Relaxed structures from a DFT study of CH3N adsorbed on Si-terminated TaSi2(10-12)

They can include metastable forms and reference structures, such as a clean host or a free molecule. Learned potentials proposed many of the starting structures, and made any amorphous part.

A slab (CH3NSi60Ta27), relaxed in rev-vdW-DF2 with the first 45 atoms held:
92
Lattice="14.3049 0 0 -4.6427 10.6756 0 0 0 22.5" pbc="T T F"
Si 10.787 1.638 6
Si 6.519 2.264 6.038
Si -0.298 5.197 6
Si 9.74 5.822 6.038
Si 2.923 8.755 6
Si -1.344 9.381 6.038
Si 13.721 0.529 6.488
Si 2.636 4.087 6.488
Si 5.857 7.646 6.488
Ta 8.317 0.564 6.88
Si 4.068 1.101 6.86
Ta 11.538 4.123 6.88
Si 7.289 4.66 6.86
Ta 0.454 7.681 6.88
Si 10.509 8.218 6.86
Ta 0.257 3.004 7.31
Ta 3.478 6.563 7.31
Ta 6.698 10.121 7.31
Ta 1.67 0.107 7.74
Ta 4.891 3.665 7.74
Ta 8.112 7.224 7.74
Si 9.069 3.049 7.759
Si -2.015 6.607 7.759
Si 1.205 10.166 7.759
Si 12.182 1.921 8.132
Si 1.098 5.48 8.132
Si 4.319 9.038 8.132
Si 6.761 2.045 8.581
Si 2.493 2.671 8.62
Si 9.981 5.604 8.581
Si 5.714 6.229 8.62
Si -1.103 9.162 8.581
Si 8.935 9.788 8.62
Si 9.695 0.936 9.069
Si -1.389 4.494 9.069
Si 1.831 8.053 9.069
Si 0.042 1.508 9.442
Si 3.263 5.067 9.442
Si 6.483 8.625 9.442
Ta 4.291 0.971 9.461
Ta 7.512 4.53 9.461
Ta 10.733 8.088 9.461
Ta 10.536 3.411 9.891
Ta -0.548 6.97 9.891
Ta 2.672 10.528 9.891
Ta 11.949 0.513 10.298
Si 5.058 3.439 10.337
Ta 0.865 4.072 10.328
Si 8.27 7 10.311
Ta 4.086 7.628 10.299
Si -2.825 10.554 10.311
Si 8.186 2.316 10.688
Si 11.402 5.886 10.702
Si 0.32 9.439 10.691
Si 2.741 2.441 11.153
Si 12.783 3.085 11.176
Si 5.96 6.037 11.234
Si 1.704 6.628 11.174
Si 9.142 9.573 11.25
Si 4.907 10.195 11.166
Si 5.649 1.338 11.694
Si 8.866 4.914 11.714
Si -2.22 8.467 11.718
Ta 0.272 1.398 12.026
Ta 6.731 8.535 12.022
Ta 3.548 4.943 12.052
Si 10.396 1.932 12.21
Si -0.686 5.491 12.192
Si 2.534 9.045 12.214
Ta 3.329 0.204 12.375
Ta 6.506 3.808 12.449
Ta 9.759 7.347 12.386
Ta 7.902 0.936 12.843
Ta 11.133 4.476 12.845
Ta 0.057 8.023 12.823
Si 12.195 0.293 12.933
Si 4.339 7.411 12.933
Si 1.25 3.739 13.017
Si -3.73 9.771 13.242
Si 7.407 6.237 13.253
Si 3.486 2.548 13.445
Si 12.808 2.686 13.578
Si 8.856 3.331 13.625
Si 1.614 6.142 13.586
Si -2.214 6.868 13.62
Si 4.936 9.809 13.573
Si 1.01 10.418 13.626
N 4.719 3.871 13.669
C 4.758 4.382 15.067
H 5.151 5.41 15.079
H 3.747 4.389 15.512
H 5.41 3.747 15.687

A slab (CH3NSi60Ta27), relaxed in rev-vdW-DF2 with the first 45 atoms held:
92
Lattice="14.3049 0 0 -4.6427 10.6756 0 0 0 22.5" pbc="T T F"
Si 10.787 1.638 6
Si 6.519 2.264 6.038
Si -0.298 5.197 6
Si 9.74 5.822 6.038
Si 2.923 8.755 6
Si -1.344 9.381 6.038
Si 13.721 0.529 6.488
Si 2.636 4.087 6.488
Si 5.857 7.646 6.488
Ta 8.317 0.564 6.88
Si 4.068 1.101 6.86
Ta 11.538 4.123 6.88
Si 7.289 4.66 6.86
Ta 0.454 7.681 6.88
Si 10.509 8.218 6.86
Ta 0.257 3.004 7.31
Ta 3.478 6.563 7.31
Ta 6.698 10.121 7.31
Ta 1.67 0.107 7.74
Ta 4.891 3.665 7.74
Ta 8.112 7.224 7.74
Si 9.069 3.049 7.759
Si -2.015 6.607 7.759
Si 1.205 10.166 7.759
Si 12.182 1.921 8.132
Si 1.098 5.48 8.132
Si 4.319 9.038 8.132
Si 6.761 2.045 8.581
Si 2.493 2.671 8.62
Si 9.981 5.604 8.581
Si 5.714 6.229 8.62
Si -1.103 9.162 8.581
Si 8.935 9.788 8.62
Si 9.695 0.936 9.069
Si -1.389 4.494 9.069
Si 1.831 8.053 9.069
Si 0.042 1.508 9.442
Si 3.263 5.067 9.442
Si 6.483 8.625 9.442
Ta 4.291 0.971 9.461
Ta 7.512 4.53 9.461
Ta 10.733 8.088 9.461
Ta 10.536 3.411 9.891
Ta -0.548 6.97 9.891
Ta 2.672 10.528 9.891
Ta 11.948 0.517 10.3
Si 5.044 3.441 10.31
Ta 0.862 4.058 10.308
Si 8.271 7.005 10.309
Ta 4.087 7.64 10.304
Si -2.826 10.568 10.318
Si 8.178 2.323 10.695
Si 11.391 5.879 10.687
Si 0.32 9.437 10.691
Si 2.719 2.45 11.249
Si 12.762 3.07 11.189
Si 1.694 6.637 11.167
Si 4.917 10.205 11.167
Si 5.923 6.019 11.253
Si 9.136 9.59 11.273
Si 5.648 1.36 11.709
Si 8.859 4.921 11.713
Si -2.225 8.484 11.708
Ta 0.277 1.416 12.01
Ta 3.509 4.964 12.038
Ta 6.722 8.531 12.032
Si 10.359 1.927 12.178
Si -0.75 5.542 12.195
Si 2.541 9.067 12.202
Ta 3.341 0.216 12.386
Ta 6.543 3.786 12.389
Ta 9.767 7.348 12.383
Ta 7.904 0.924 12.842
Ta 11.12 4.493 12.839
Ta 0.043 8.059 12.845
Si 1.149 4.152 12.908
Si 4.352 7.459 12.932
Si 12.181 0.385 12.966
Si 4.18 2.658 13.245
Si 7.366 6.228 13.24
Si -3.704 9.783 13.249
Si 12.817 2.731 13.647
Si 8.866 3.32 13.631
Si 1.959 6.534 13.601
Si 5.009 9.896 13.586
Si 1 10.448 13.631
Si -2.227 6.908 13.652
N 0.378 2.793 13.818
H 1.967 2.165 15.087
C 0.898 2.416 15.159
H 0.362 1.526 15.524
H 0.761 3.242 15.875
